Relaxed structures: Sr2AgO2Br

In Sr2AgO2Br, every Ag atom was replaced by Li, Na or Au. Each began in the structure of Sr2AgO2Br, and the atoms and the lattice relaxed within its symmetry.

Sr2LiO2Br (R-3m), relaxed in PBEsol:
{"group": "R-3m", "cell": {"a": 3.899, "c": 29.327}, "sites": [["Br", "3b", 0, 0, 0.5], ["Li", "3a", 0, 0, 0], ["O", "6c", 0, 0, 0.0607], ["Sr", "6c", 0, 0, 0.2448]]}

Sr2NaO2Br (R-3m), relaxed in PBEsol:
{"group": "R-3m", "cell": {"a": 3.89, "c": 31.728}, "sites": [["Br", "3b", 0, 0, 0.5], ["Na", "3a", 0, 0, 0], ["O", "6c", 0, 0, 0.068], ["Sr", "6c", 0, 0, 0.239]]}

Sr2AuO2Br (R-3m), held on the lattice of Sr2AgO2Br, relaxed in r2SCAN:
{"group": "R-3m", "cell": {"a": 4.013, "c": 29.921}, "sites": [["Au", "3a", 0, 0, 0], ["Br", "3b", 0, 0, 0.5], ["O", "6c", 0, 0, 0.0673], ["Sr", "6c", 0, 0, 0.2453]]}

Sr2AuO2Br (R-3m), held on the lattice of Sr2AgO2Br, relaxed in PBEsol:
{"group": "R-3m", "cell": {"a": 3.983, "c": 29.532}, "sites": [["Au", "3a", 0, 0, 0], ["Br", "3b", 0, 0, 0.5], ["O", "6c", 0, 0, 0.0677], ["Sr", "6c", 0, 0, 0.2451]]}
